Relaxed point defects in TiPt5Si (P4/mmm)

Each is one defect in a periodic cell, named by the atoms that it adds and removes. Nearby atoms may have rearranged, and its site needn't be the most stable one. Unless it was free, the lattice is the bulk crystal's, which may come from another functional.

One Ti vacancy (Pt40Si8Ti7), relaxed in r2SCAN:
55
Lattice="0 -7.8985 6.8275 -7.8985 0 6.8275 -15.797 -15.797 13.655" pbc="T T T"
Pt -1.975 -3.946 4.879
Pt -3.946 -1.975 4.879
Ti -7.899 -7.899 6.827
Ti -3.906 -7.899 6.827
Pt -5.917 -5.917 6.827
Pt -1.976 -5.922 6.827
Ti -7.899 -3.906 6.827
Ti -3.949 -3.949 6.827
Pt -5.922 -1.976 6.827
Pt -7.899 -9.869 8.763
Pt -3.953 -9.874 8.776
Pt -9.869 -7.899 8.763
Pt -5.928 -7.899 8.763
Pt -7.899 -5.928 8.763
Pt -9.874 -3.953 8.776
Si -9.862 -9.862 10.257
Si -5.935 -9.862 10.257
Si -9.862 -5.935 10.257
Si -5.935 -5.935 10.257
Pt -9.874 -11.851 11.707
Pt -5.923 -11.851 11.707
Pt -11.851 -9.874 11.707
Pt -7.899 -9.875 11.716
Pt -9.875 -7.899 11.716
Pt -5.922 -7.899 11.716
Pt -11.851 -5.923 11.707
Pt -7.899 -5.922 11.716
Ti -11.891 -15.797 13.655
Pt -13.821 -13.821 13.655
Pt -9.88 -13.816 13.655
Ti -15.797 -11.891 13.655
Ti -11.848 -11.848 13.655
Pt -13.816 -9.88 13.655
Pt -9.875 -9.875 13.655
Pt -15.797 -17.773 15.594
Pt -11.844 -17.772 15.603
Pt -17.773 -15.797 15.594
Pt -13.821 -15.797 15.594
Pt -15.797 -13.821 15.594
Pt -11.844 -13.822 15.603
Pt -17.772 -11.844 15.603
Pt -13.822 -11.844 15.603
Si -17.76 -17.76 17.053
Si -13.834 -17.76 17.053
Si -17.76 -13.834 17.053
Si -13.834 -13.834 17.053
Pt -13.822 -19.743 18.534
Pt -15.797 -17.767 18.547
Pt -17.767 -15.797 18.547
Pt -13.827 -15.797 18.547
Pt -19.743 -13.822 18.534
Pt -15.797 -13.827 18.547
Pt -17.778 -17.778 20.482
Pt -19.75 -21.721 22.431
Pt -21.721 -19.75 22.431

One Si vacancy (Pt40Si7Ti8), relaxed in r2SCAN:
55
Lattice="0 -7.8985 6.8275 -7.8985 0 6.8275 -15.797 -15.797 13.655" pbc="T T T"
Si -1.975 -1.975 3.414
Pt -1.976 -3.95 4.884
Pt -3.95 -1.976 4.884
Pt -5.924 -5.924 6.816
Pt -1.975 -5.924 6.827
Ti -3.968 -3.968 6.783
Pt -5.924 -1.975 6.827
Pt -7.897 -9.875 8.771
Pt -3.95 -9.875 8.771
Pt -9.875 -7.897 8.771
Pt -5.924 -7.905 8.775
Pt -7.905 -5.924 8.775
Pt -9.875 -3.95 8.771
Si -9.873 -9.873 10.241
Si -5.924 -9.923 10.241
Si -9.923 -5.924 10.241
Si -5.924 -5.924 10.241
Pt -5.924 -11.878 11.704
Pt -9.871 -11.849 11.712
Pt -11.849 -9.871 11.712
Pt -7.897 -9.875 11.712
Pt -9.875 -7.897 11.712
Pt -5.924 -7.905 11.707
Pt -11.878 -5.924 11.704
Pt -7.905 -5.924 11.707
Ti -7.88 -11.867 13.611
Ti -11.867 -7.88 13.611
Ti -15.778 -15.778 13.699
Ti -11.867 -15.778 13.699
Pt -13.822 -13.822 13.666
Pt -9.873 -13.822 13.655
Ti -15.778 -11.867 13.699
Ti -11.867 -11.867 13.699
Pt -13.822 -9.873 13.655
Pt -9.873 -9.873 13.655
Pt -15.796 -17.77 15.598
Pt -11.849 -17.77 15.598
Pt -17.77 -15.796 15.598
Pt -13.822 -15.767 15.606
Pt -15.767 -13.822 15.606
Pt -11.878 -13.822 15.606
Pt -13.822 -11.878 15.606
Pt -17.77 -11.849 15.598
Si -13.822 -17.721 17.069
Si -17.721 -13.822 17.069
Pt -13.822 -19.74 18.535
Pt -15.796 -17.77 18.539
Pt -17.77 -15.796 18.539
Pt -13.822 -15.767 18.531
Pt -19.74 -13.822 18.535
Pt -15.767 -13.822 18.531
Ti -15.778 -15.778 20.438
Pt -17.772 -17.772 20.482
Pt -19.74 -21.721 22.43
Pt -21.721 -19.74 22.43
